Relaxed structures from a DFT study of Se on Si's site at the antiphase boundary on (110) in SiC (F-43m)

They can include metastable forms and reference structures, such as a clean host or a free molecule. Learned potentials proposed many of the starting structures, and made any amorphous part.

A guest at one site (C176SeSi175), relaxed in r2SCAN:
352
Lattice="6.1609 -8.7129 0 6.1609 8.7129 0 0 0 34.0665" pbc="T T T"
C 6.192 7.756 0.525
Si 4.62 -6.28 0.636
Si 1.585 -1.993 0.65
Si 7.698 -6.335 0.673
C 6.167 -5.231 0.67
Si 4.627 -1.972 0.67
Si 7.699 -1.972 0.665
Si 10.757 -1.995 0.663
C 3.088 -0.882 0.675
C 6.162 -0.882 0.676
C 9.238 -0.878 0.665
Si 4.616 2.385 0.672
Si 7.695 2.384 0.667
C 3.078 3.476 0.67
C 6.159 3.475 0.674
C 9.229 3.485 0.667
Si 9.242 -4.158 2.222
Si 3.085 -4.148 2.222
Si 6.164 -4.148 2.222
C 4.624 -3.061 2.205
C 7.706 -3.058 2.206
Se 11.951 -0.052 2.226
Si 3.069 0.21 2.222
Si 6.151 0.209 2.222
Si 9.213 0.194 2.222
C 1.575 1.321 2.204
C 4.618 1.295 2.205
C 7.685 1.298 2.205
C 10.671 1.424 2.202
Si 6.16 4.557 2.222
C 4.626 5.641 2.205
C 7.701 5.659 2.207
Si 7.698 -6.336 3.735
Si 4.627 -1.972 3.74
Si 7.699 -1.972 3.745
Si 10.759 -1.99 3.743
Si 4.616 2.385 3.738
Si 7.695 2.385 3.743
Si 4.62 -6.282 3.77
C 6.167 -5.234 3.781
Si 1.587 -1.996 3.764
C 3.089 -0.885 3.778
C 6.162 -0.884 3.776
C 9.238 -0.88 3.788
C 3.078 3.474 3.783
C 6.159 3.473 3.778
C 9.23 3.482 3.785
C 6.197 7.741 3.942
Si 9.238 -4.152 5.337
Si 3.081 -4.149 5.345
Si 6.166 -4.142 5.335
C 4.621 -3.064 5.257
C 7.703 -3.062 5.26
Si 3.081 0.211 5.331
Si 6.162 0.212 5.33
Si 9.239 0.213 5.337
C 1.545 1.299 5.261
C 4.621 1.294 5.255
C 7.702 1.296 5.257
C 10.788 1.294 5.254
Si 6.157 4.562 5.335
C 4.613 5.639 5.269
C 7.704 5.636 5.275
Si 6.179 -8.484 5.389
Si 4.625 -6.34 6.789
Si 7.703 -6.336 6.787
Si 1.541 -1.981 6.789
Si 4.622 -1.982 6.782
Si 7.703 -1.98 6.783
Si 10.779 -1.985 6.788
Si 4.621 2.372 6.783
Si 7.702 2.373 6.784
C 6.163 -5.244 6.915
C 3.081 -0.888 6.913
C 6.162 -0.888 6.912
C 9.243 -0.886 6.916
C 3.08 3.464 6.919
C 6.162 3.465 6.916
C 9.245 3.462 6.92
C 6.16 7.825 6.94
C 6.163 -4.557 8.401
C 3.08 -0.201 8.4
C 6.162 -0.201 8.399
C 9.243 -0.201 8.402
C 3.082 4.155 8.402
C 6.162 4.155 8.4
C 9.244 4.154 8.402
C 6.161 8.509 8.42
Si 4.622 -3.464 8.53
Si 7.703 -3.463 8.53
Si 1.54 0.892 8.535
Si 4.621 0.892 8.529
Si 7.702 0.892 8.53
Si 10.784 0.89 8.537
Si 4.622 5.249 8.533
Si 7.703 5.248 8.533
Si 6.162 -5.656 9.981
Si 3.081 -1.301 9.98
Si 6.162 -1.301 9.979
Si 9.243 -1.301 9.982
Si 3.082 3.056 9.982
Si 6.162 3.055 9.98
Si 9.242 3.056 9.982
Si 6.162 7.41 9.99
C 4.622 -2.382 10.054
C 7.702 -2.382 10.055
C 1.542 1.975 10.057
C 4.622 1.974 10.054
C 7.702 1.974 10.054
C 10.783 1.975 10.057
C 4.622 6.329 10.058
C 7.702 6.329 10.057
C 6.162 -4.56 11.532
C 3.081 -0.204 11.532
C 6.162 -0.204 11.531
C 9.243 -0.204 11.532
C 3.081 4.152 11.533
C 6.162 4.151 11.532
C 9.242 4.152 11.533
C 6.162 8.509 11.537
Si 4.622 -3.474 11.567
Si 7.702 -3.474 11.568
Si 1.541 0.883 11.569
Si 4.622 0.882 11.567
Si 7.702 0.882 11.567
Si 10.783 0.883 11.569
Si 4.621 5.238 11.57
Si 7.702 5.238 11.569
Si 6.162 -5.653 13.084
C 4.622 -2.385 13.1
C 7.702 -2.385 13.1
Si 3.081 -1.297 13.084
Si 6.162 -1.297 13.083
Si 9.242 -1.297 13.084
C 1.541 1.972 13.101
C 4.622 1.971 13.1
C 7.702 1.971 13.1
C 10.783 1.972 13.101
Si 3.081 3.059 13.084
Si 6.162 3.059 13.084
Si 9.242 3.059 13.084
C 4.622 6.328 13.101
C 7.702 6.328 13.101
Si 6.162 7.416 13.087
C 6.162 -4.562 14.627
Si 4.622 -3.473 14.633
Si 7.702 -3.473 14.633
C 3.081 -0.206 14.627
C 6.162 -0.206 14.626
C 9.242 -0.206 14.627
Si 1.541 0.884 14.634
Si 4.621 0.883 14.633
Si 7.702 0.883 14.633
Si 10.783 0.884 14.634
C 3.081 4.151 14.627
C 6.162 4.15 14.627
C 9.242 4.151 14.627
Si 4.622 5.24 14.634
Si 7.702 5.24 14.634
C 6.162 8.507 14.629
Si 6.162 -5.652 16.17
C 4.621 -2.384 16.17
C 7.702 -2.384 16.17
Si 3.081 -1.296 16.17
Si 6.162 -1.296 16.17
Si 9.242 -1.296 16.17
C 1.541 1.972 16.17
C 4.621 1.972 16.17
C 7.702 1.972 16.17
C 10.782 1.972 16.17
Si 3.081 3.06 16.17
Si 6.162 3.06 16.17
Si 9.242 3.06 16.17
C 4.621 6.328 16.17
C 7.702 6.328 16.17
Si 6.162 7.417 16.171
C 6.162 -4.562 17.713
Si 4.621 -3.473 17.706
Si 7.702 -3.473 17.706
C 3.081 -0.206 17.713
C 6.162 -0.206 17.713
C 9.242 -0.205 17.713
Si 1.541 0.884 17.706
Si 4.621 0.884 17.706
Si 7.702 0.884 17.706
Si 10.782 0.884 17.706
C 3.081 4.151 17.713
C 6.162 4.151 17.713
C 9.242 4.151 17.713
Si 4.621 5.24 17.706
Si 7.702 5.24 17.706
C 6.162 8.507 17.713
C 4.621 -2.384 19.239
C 7.702 -2.384 19.239
C 1.541 1.972 19.239
C 4.621 1.972 19.239
C 7.702 1.972 19.239
C 10.782 1.972 19.239
C 4.621 6.328 19.239
C 7.702 6.328 19.239
Si 6.162 -5.653 19.256
Si 3.081 -1.297 19.256
Si 6.162 -1.297 19.256
Si 9.242 -1.297 19.256
Si 3.081 3.06 19.256
Si 6.162 3.06 19.256
Si 9.242 3.06 19.256
Si 6.162 7.416 19.256
C 6.161 -4.56 20.807
Si 4.621 -3.473 20.771
Si 7.702 -3.473 20.771
C 3.081 -0.204 20.807
C 6.161 -0.204 20.807
C 9.242 -0.204 20.807
Si 1.541 0.883 20.771
Si 4.621 0.883 20.771
Si 7.702 0.883 20.771
Si 10.782 0.883 20.771
C 3.081 4.153 20.807
C 6.161 4.153 20.807
C 9.242 4.153 20.807
Si 4.621 5.239 20.771
Si 7.702 5.239 20.771
C 6.161 8.509 20.807
C 4.621 -2.381 22.284
C 7.702 -2.381 22.284
C 1.541 1.975 22.283
C 4.621 1.975 22.284
C 7.702 1.975 22.284
C 10.782 1.975 22.283
C 4.621 6.331 22.283
C 7.702 6.331 22.284
Si 6.161 -5.656 22.358
Si 3.081 -1.3 22.358
Si 6.161 -1.3 22.358
Si 9.242 -1.3 22.358
Si 3.081 3.056 22.358
Si 6.161 3.056 22.358
Si 9.242 3.056 22.358
Si 6.161 7.413 22.357
Si 4.621 -3.463 23.808
Si 7.702 -3.463 23.808
Si 1.541 0.893 23.807
Si 4.621 0.893 23.808
Si 7.702 0.893 23.808
Si 10.782 0.893 23.807
Si 4.621 5.25 23.807
Si 7.702 5.25 23.807
C 6.161 -4.556 23.937
C 3.081 -0.2 23.938
C 6.161 -0.2 23.938
C 9.242 -0.2 23.937
C 3.081 4.156 23.937
C 6.161 4.156 23.938
C 9.242 4.156 23.937
C 6.161 8.513 23.936
C 6.161 -5.244 25.423
C 3.081 -0.888 25.423
C 6.161 -0.888 25.424
C 9.242 -0.888 25.423
C 3.081 3.469 25.422
C 6.161 3.468 25.423
C 9.242 3.469 25.422
C 6.161 7.825 25.42
Si 4.621 -6.337 25.552
Si 7.702 -6.337 25.552
Si 1.541 -1.981 25.552
Si 4.621 -1.981 25.553
Si 7.702 -1.981 25.553
Si 10.782 -1.981 25.552
Si 4.621 2.375 25.553
Si 7.702 2.375 25.553
Si 6.161 -8.5 26.998
Si 3.081 -4.144 27.001
Si 6.162 -4.144 27.002
Si 9.242 -4.145 27.002
Si 3.081 0.212 27.003
Si 6.161 0.212 27.003
Si 9.242 0.212 27.002
Si 6.161 4.568 27.002
C 4.621 -3.062 27.077
C 7.702 -3.062 27.077
C 1.54 1.294 27.076
C 4.621 1.293 27.078
C 7.702 1.294 27.077
C 10.782 1.294 27.075
C 4.621 5.649 27.075
C 7.701 5.649 27.075
C 6.161 7.828 28.545
Si 4.621 -6.326 28.587
Si 7.702 -6.327 28.588
C 6.162 -5.24 28.553
Si 1.541 -1.972 28.587
Si 4.621 -1.971 28.59
Si 7.702 -1.971 28.59
Si 10.782 -1.972 28.587
C 3.08 -0.884 28.554
C 6.161 -0.884 28.555
C 9.242 -0.884 28.553
Si 4.621 2.385 28.591
Si 7.701 2.385 28.59
C 3.081 3.472 28.553
C 6.161 3.472 28.554
C 9.241 3.472 28.553
Si 6.159 -8.504 30.091
Si 3.081 -4.147 30.103
Si 6.162 -4.146 30.105
Si 9.242 -4.148 30.104
C 4.621 -3.059 30.123
C 7.702 -3.059 30.123
Si 3.08 0.209 30.106
Si 6.161 0.209 30.107
Si 9.242 0.209 30.104
C 1.539 1.296 30.12
C 4.621 1.295 30.123
C 7.702 1.296 30.123
C 10.782 1.297 30.119
Si 6.16 4.564 30.106
C 4.621 5.652 30.119
C 7.701 5.652 30.12
Si 4.623 -6.325 31.649
C 6.162 -5.237 31.648
C 9.243 -0.88 31.648
C 3.08 3.472 31.645
C 6.161 3.472 31.649
C 9.243 3.472 31.645
C 6.157 7.829 31.629
Si 7.704 -6.324 31.652
Si 1.54 -1.971 31.652
Si 4.621 -1.971 31.658
Si 7.702 -1.97 31.658
Si 10.778 -1.974 31.652
C 3.08 -0.882 31.651
C 6.161 -0.881 31.652
Si 4.62 2.383 31.658
Si 7.701 2.384 31.657
Si 6.177 -8.484 33.142
Si 3.079 -4.15 33.184
Si 9.237 -4.156 33.19
Si 6.166 -4.145 33.191
C 4.621 -3.06 33.195
C 7.702 -3.058 33.193
Si 3.08 0.207 33.196
Si 6.161 0.208 33.198
Si 9.238 0.209 33.191
C 1.545 1.303 33.19
C 4.621 1.297 33.198
C 7.701 1.298 33.196
C 10.786 1.3 33.196
Si 6.157 4.559 33.193
C 4.613 5.642 33.185
C 7.702 5.643 33.184

A guest at one site (C176SeSi175), relaxed in r2SCAN:
352
Lattice="6.1609 -8.7129 0 6.1609 8.7129 0 0 0 34.0665" pbc="T T T"
C 6.162 7.837 0.532
Si 4.611 -6.266 0.606
Si 7.714 -6.266 0.606
C 6.162 -5.206 0.652
Si 1.562 -1.978 0.667
Si 4.625 -1.965 0.667
Si 7.7 -1.965 0.667
Si 10.762 -1.978 0.667
C 3.079 -0.869 0.67
C 6.162 -0.872 0.674
C 9.246 -0.869 0.67
Si 4.624 2.398 0.665
Si 7.701 2.398 0.665
C 3.097 3.509 0.657
C 6.162 3.486 0.678
C 9.228 3.509 0.657
Se 6.163 -8.43 2.109
C 1.61 1.393 2.14
C 10.715 1.393 2.14
Si 3.078 -4.136 2.225
Si 6.162 -4.136 2.214
Si 9.247 -4.136 2.225
C 4.62 -3.053 2.202
C 7.704 -3.053 2.202
Si 3.104 0.195 2.226
Si 6.162 0.21 2.226
Si 9.221 0.194 2.226
C 4.62 1.304 2.204
C 7.704 1.304 2.204
Si 6.162 4.574 2.231
C 4.63 5.671 2.217
C 7.695 5.671 2.217
Si 4.617 -1.977 3.747
Si 7.707 -1.977 3.747
Si 4.624 -6.315 3.765
Si 7.701 -6.315 3.765
C 6.162 -5.241 3.767
Si 1.537 -2.016 3.817
Si 10.788 -2.016 3.817
C 3.069 -0.89 3.778
C 6.162 -0.889 3.777
C 9.256 -0.89 3.778
Si 4.624 2.382 3.75
Si 7.701 2.382 3.75
C 3.08 3.465 3.772
C 6.162 3.471 3.78
C 9.245 3.465 3.772
C 6.162 7.588 4.133
C 1.531 1.277 5.249
C 10.794 1.277 5.249
Si 6.162 -4.15 5.338
C 4.623 -3.076 5.257
C 7.702 -3.076 5.257
Si 3.076 0.204 5.334
Si 6.162 0.205 5.337
Si 9.249 0.204 5.334
C 4.62 1.284 5.257
C 7.704 1.284 5.257
C 4.586 5.579 5.306
C 7.738 5.579 5.306
Si 6.162 -8.555 5.402
Si 3.1 -4.185 5.361
Si 9.224 -4.185 5.361
Si 6.162 4.545 5.359
Si 4.638 -6.373 6.794
Si 7.687 -6.373 6.794
Si 1.538 -2.001 6.799
Si 4.62 -1.994 6.786
Si 7.705 -1.994 6.786
Si 10.787 -2.001 6.799
Si 4.619 2.353 6.794
Si 7.706 2.353 6.794
C 6.162 -5.259 6.912
C 3.079 -0.901 6.913
C 6.162 -0.901 6.914
C 9.246 -0.901 6.913
C 3.064 3.424 6.934
C 6.162 3.441 6.928
C 9.26 3.424 6.934
C 6.162 7.822 6.99
C 6.162 -4.573 8.4
C 3.078 -0.218 8.404
C 6.162 -0.218 8.403
C 9.247 -0.218 8.404
C 3.078 4.133 8.408
C 6.162 4.139 8.408
C 9.247 4.133 8.408
Si 4.621 -3.481 8.532
Si 7.704 -3.481 8.532
Si 1.531 0.866 8.549
Si 4.62 0.873 8.536
Si 7.705 0.873 8.536
Si 10.794 0.866 8.549
Si 4.619 5.233 8.54
Si 7.705 5.233 8.54
C 6.162 8.481 8.465
Si 6.162 -5.672 9.984
Si 3.08 -1.318 9.984
Si 6.162 -1.317 9.982
Si 9.245 -1.318 9.984
Si 3.081 3.04 9.988
Si 6.162 3.041 9.986
Si 9.244 3.04 9.988
Si 6.162 7.388 10.014
C 4.622 -2.398 10.056
C 7.703 -2.398 10.056
C 1.542 1.961 10.063
C 4.622 1.959 10.058
C 7.703 1.959 10.058
C 10.783 1.961 10.063
C 4.62 6.309 10.069
C 7.705 6.309 10.069
C 6.163 -4.573 11.534
C 3.082 -0.218 11.535
C 6.163 -0.218 11.533
C 9.243 -0.218 11.535
C 3.081 4.137 11.539
C 6.163 4.137 11.539
C 9.244 4.137 11.539
Si 4.622 -3.487 11.57
Si 7.703 -3.487 11.57
Si 1.541 0.869 11.575
Si 4.622 0.869 11.57
Si 7.703 0.869 11.57
Si 10.784 0.869 11.575
Si 4.621 5.222 11.577
Si 7.704 5.222 11.577
C 6.163 8.494 11.553
Si 6.163 -5.664 13.086
C 4.622 -2.395 13.102
C 7.703 -2.395 13.102
Si 3.081 -1.308 13.086
Si 6.163 -1.308 13.085
Si 9.244 -1.308 13.086
C 1.541 1.961 13.106
C 4.622 1.96 13.103
C 7.703 1.96 13.103
C 10.784 1.961 13.106
Si 3.081 3.047 13.088
Si 6.163 3.047 13.088
Si 9.244 3.047 13.088
C 4.622 6.316 13.107
C 7.703 6.316 13.107
Si 6.163 7.404 13.096
C 6.163 -4.57 14.628
Si 4.622 -3.481 14.635
Si 7.703 -3.481 14.635
C 3.082 -0.214 14.629
C 6.163 -0.214 14.628
C 9.243 -0.214 14.629
Si 1.541 0.875 14.638
Si 4.622 0.875 14.635
Si 7.703 0.875 14.635
Si 10.784 0.875 14.638
C 3.082 4.142 14.63
C 6.163 4.142 14.63
C 9.243 4.142 14.63
Si 4.622 5.231 14.638
Si 7.703 5.231 14.638
C 6.163 8.499 14.636
Si 6.163 -5.658 16.171
C 4.622 -2.39 16.171
C 7.703 -2.39 16.171
Si 3.082 -1.302 16.171
Si 6.163 -1.302 16.17
Si 9.243 -1.302 16.171
C 1.542 1.967 16.172
C 4.622 1.966 16.171
C 7.703 1.966 16.171
C 10.783 1.967 16.172
Si 3.082 3.055 16.172
Si 6.163 3.054 16.172
Si 9.243 3.055 16.172
C 4.622 6.322 16.173
C 7.703 6.322 16.173
Si 6.163 7.411 16.175
C 6.162 -4.564 17.713
Si 4.622 -3.476 17.706
Si 7.703 -3.476 17.706
C 3.082 -0.208 17.714
C 6.162 -0.208 17.713
C 9.243 -0.208 17.714
Si 1.542 0.881 17.707
Si 4.622 0.88 17.706
Si 7.703 0.88 17.706
Si 10.783 0.881 17.707
C 3.082 4.148 17.714
C 6.162 4.148 17.714
C 9.243 4.148 17.714
Si 4.622 5.237 17.707
Si 7.703 5.237 17.707
C 6.162 8.504 17.716
C 4.622 -2.384 19.239
C 7.703 -2.384 19.239
C 1.542 1.972 19.239
C 4.622 1.972 19.239
C 7.703 1.972 19.239
C 10.783 1.972 19.239
C 4.622 6.328 19.24
C 7.703 6.328 19.24
Si 6.162 -5.653 19.255
Si 3.082 -1.297 19.255
Si 6.162 -1.297 19.255
Si 9.243 -1.297 19.255
Si 3.082 3.059 19.255
Si 6.162 3.059 19.256
Si 9.243 3.059 19.255
Si 6.162 7.416 19.256
C 6.162 -4.557 20.806
Si 4.622 -3.471 20.77
Si 7.703 -3.471 20.77
C 3.082 -0.201 20.806
C 6.162 -0.201 20.806
C 9.243 -0.201 20.806
Si 1.542 0.885 20.769
Si 4.622 0.885 20.77
Si 7.703 0.885 20.77
Si 10.783 0.885 20.769
C 3.082 4.155 20.806
C 6.162 4.155 20.807
C 9.243 4.155 20.806
Si 4.622 5.242 20.77
Si 7.703 5.242 20.77
C 6.162 8.512 20.806
C 4.622 -2.376 22.281
C 7.703 -2.376 22.281
C 1.542 1.98 22.281
C 4.622 1.98 22.282
C 7.703 1.98 22.282
C 10.783 1.98 22.281
C 4.622 6.336 22.282
C 7.703 6.336 22.282
Si 6.162 -5.651 22.355
Si 3.082 -1.295 22.356
Si 6.162 -1.295 22.356
Si 9.243 -1.295 22.356
Si 3.082 3.061 22.355
Si 6.162 3.061 22.356
Si 9.243 3.061 22.355
Si 6.162 7.418 22.355
Si 4.622 -3.455 23.804
Si 7.703 -3.455 23.804
Si 1.541 0.901 23.802
Si 4.622 0.901 23.805
Si 7.703 0.901 23.805
Si 10.783 0.901 23.802
Si 4.622 5.257 23.804
Si 7.703 5.257 23.804
C 6.162 -4.548 23.933
C 3.082 -0.192 23.935
C 6.162 -0.192 23.935
C 9.243 -0.192 23.935
C 3.082 4.164 23.934
C 6.162 4.164 23.936
C 9.243 4.164 23.934
C 6.162 8.521 23.932
C 6.162 -5.232 25.419
C 3.082 -0.877 25.42
C 6.162 -0.877 25.421
C 9.243 -0.877 25.42
C 3.082 3.48 25.419
C 6.162 3.479 25.421
C 9.243 3.48 25.419
C 6.162 7.836 25.415
Si 4.622 -6.326 25.545
Si 7.703 -6.326 25.545
Si 1.542 -1.97 25.547
Si 4.622 -1.97 25.548
Si 7.703 -1.97 25.548
Si 10.783 -1.97 25.547
Si 4.622 2.385 25.549
Si 7.703 2.385 25.549
Si 6.162 -8.486 26.989
Si 3.081 -4.13 26.996
Si 6.162 -4.129 26.995
Si 9.243 -4.13 26.996
Si 3.082 0.226 26.996
Si 6.162 0.225 26.999
Si 9.243 0.226 26.996
Si 6.162 4.581 26.999
C 4.622 -3.049 27.073
C 7.703 -3.049 27.073
C 1.542 1.308 27.069
C 4.622 1.307 27.075
C 7.703 1.307 27.075
C 10.783 1.308 27.069
C 4.622 5.663 27.072
C 7.702 5.663 27.072
C 6.162 -5.223 28.546
C 3.081 -0.869 28.55
C 9.244 -0.869 28.55
C 3.083 3.489 28.548
C 9.242 3.489 28.548
C 6.162 7.845 28.536
Si 4.622 -6.309 28.576
Si 7.703 -6.309 28.576
Si 1.54 -1.955 28.581
Si 4.622 -1.955 28.583
Si 7.703 -1.955 28.583
Si 10.784 -1.955 28.581
C 6.162 -0.869 28.551
Si 4.622 2.401 28.585
Si 7.702 2.401 28.585
C 6.162 3.487 28.552
Si 6.162 -8.481 30.073
Si 3.08 -4.127 30.096
Si 6.162 -4.127 30.094
Si 9.245 -4.127 30.096
C 4.621 -3.041 30.117
C 7.704 -3.041 30.117
Si 3.081 0.228 30.098
Si 6.162 0.225 30.102
Si 9.244 0.228 30.098
C 1.542 1.317 30.107
C 4.622 1.313 30.12
C 7.702 1.313 30.12
C 10.782 1.317 30.107
Si 6.162 4.581 30.102
C 4.624 5.671 30.116
C 7.701 5.671 30.116
Si 4.617 -6.301 31.632
Si 7.708 -6.301 31.632
C 6.162 -5.216 31.638
Si 4.62 -1.952 31.649
Si 7.704 -1.952 31.649
Si 1.539 -1.948 31.643
Si 10.786 -1.948 31.643
C 3.08 -0.863 31.644
C 6.162 -0.865 31.647
C 9.245 -0.863 31.644
C 3.087 3.497 31.641
C 6.162 3.49 31.65
C 9.238 3.497 31.641
C 6.162 7.856 31.609
Si 4.622 2.4 31.653
Si 7.702 2.4 31.653
Si 6.162 -8.454 33.117
Si 3.074 -4.121 33.179
Si 6.162 -4.117 33.177
Si 9.251 -4.121 33.179
C 4.618 -3.038 33.187
C 7.707 -3.038 33.187
Si 3.083 0.227 33.184
Si 6.162 0.221 33.195
Si 9.242 0.227 33.184
C 1.548 1.325 33.167
C 4.622 1.311 33.194
C 7.702 1.311 33.194
C 10.777 1.325 33.167
Si 6.162 4.576 33.196
C 4.631 5.677 33.185
C 7.694 5.677 33.185
